Relaxed structures: P63/mmc Ho(10-10) on Pnma PdGe(011)

2 cells of Ho(10-10) on 1 of PdGe(011), with [0001] along [100]; the film is strained by +4.0% and +0.4% in the plane and −1.5% along its normal. The learned potential PET-MAD placed the film on the substrate, for up to three pairs of terminations. DFT then relaxed up to 6 Å on each side of the interface, with the rest of the substrate held and the rest of the film rigid, and the same atoms of each slab alone.

The interface (16 Ge, 16 Ho and 16 Pd atoms), relaxed in r2SCAN+rVV10:
48
Lattice="5.7658 0 0 0 7.217 0 0 0 35.84" pbc="T T F"
Ge 1.898 0.418 6.537
Ge 0.997 4.028 6.534
Pd 2.859 2.593 7.395
Pd 0.03 6.201 7.388
Pd 0.079 1.876 7.63
Pd 2.811 5.485 7.636
Ge 3.95 0.41 8.32
Ge 4.706 4.018 8.322
Ge 1.784 2.065 9.525
Ge 1.099 5.673 9.525
Pd 5.719 0.582 10.32
Pd 2.931 4.191 10.323
Pd 0.007 3.562 10.653
Pd 2.877 7.171 10.652
Ge 3.948 2.083 11.473
Ge 4.701 5.692 11.473
Ge 1.059 0.161 12.572
Ge 1.826 3.77 12.574
Pd 5.747 2.298 13.395
Pd 2.903 5.907 13.395
Pd 2.853 1.637 13.707
Pd 0.032 5.245 13.707
Ge 4.67 0.165 14.556
Ge 3.98 3.773 14.556
Ge 1.106 1.897 15.655
Ge 1.779 5.505 15.655
Pd 2.886 0.363 16.562
Pd 5.765 3.971 16.562
Pd 2.852 3.441 16.802
Pd 0.034 7.049 16.802
Ge 4.575 1.902 17.709
Ge 4.077 5.511 17.709
Ho 1.476 1.817 18.794
Ho 1.411 5.425 18.793
Ho 4.374 0.067 19.933
Ho 4.279 3.675 19.932
Ho 1.475 0.019 21.989
Ho 1.414 3.628 21.989
Ho 4.33 1.838 23.012
Ho 4.327 5.446 23.012
Ho 1.447 1.823 25.058
Ho 1.447 5.431 25.058
Ho 4.333 0.021 26.116
Ho 4.333 3.63 26.116
Ho 1.446 0.013 28.101
Ho 1.446 3.621 28.101
Ho 4.326 1.82 29.16
Ho 4.326 5.429 29.16

The slab of Pnma PdGe(011) alone (16 Ge and 16 Pd atoms), relaxed in r2SCAN+rVV10:
32
Lattice="5.7658 0 0 0 7.217 0 0 0 24" pbc="T T F"
Ge 1.898 0.418 6.526
Ge 0.997 4.028 6.522
Pd 2.859 2.593 7.383
Pd 0.03 6.201 7.377
Pd 0.079 1.876 7.619
Pd 2.811 5.485 7.625
Ge 3.95 0.41 8.308
Ge 4.706 4.018 8.311
Ge 1.784 2.065 9.514
Ge 1.099 5.673 9.513
Pd 5.719 0.582 10.309
Pd 2.931 4.191 10.312
Pd 0.007 3.562 10.641
Pd 2.877 7.171 10.64
Ge 3.948 2.083 11.462
Ge 4.701 5.692 11.462
Ge 1.086 0.203 12.555
Ge 1.799 3.812 12.557
Pd 5.752 2.32 13.408
Pd 2.898 5.929 13.409
Pd 2.841 1.702 13.711
Pd 0.043 5.311 13.71
Ge 4.667 0.218 14.47
Ge 3.984 3.827 14.47
Ge 1.056 1.808 15.756
Ge 1.828 5.417 15.757
Pd 2.96 0.353 16.388
Pd 5.69 3.961 16.388
Pd 2.919 3.228 16.593
Pd 5.731 6.836 16.593
Ge 4.748 1.788 17.528
Ge 3.902 5.397 17.528

The strained slab of P63/mmc Ho(10-10) alone (16 Ho atoms), relaxed in r2SCAN+rVV10:
16
Lattice="5.7658 0 0 0 7.217 0 0 0 24" pbc="T T F"
Ho 1.462 1.809 7.02
Ho 1.462 5.418 7.019
Ho 4.345 0.005 8.051
Ho 4.345 3.614 8.051
Ho 1.462 0.004 9.95
Ho 1.462 3.614 9.95
Ho 4.345 1.809 11.017
Ho 4.345 5.418 11.017
Ho 1.463 1.806 13.08
Ho 1.463 5.415 13.08
Ho 4.349 0.005 14.137
Ho 4.349 3.613 14.137
Ho 1.462 3.604 16.123
Ho 1.462 7.213 16.123
Ho 4.343 1.804 17.181
Ho 4.343 5.412 17.181
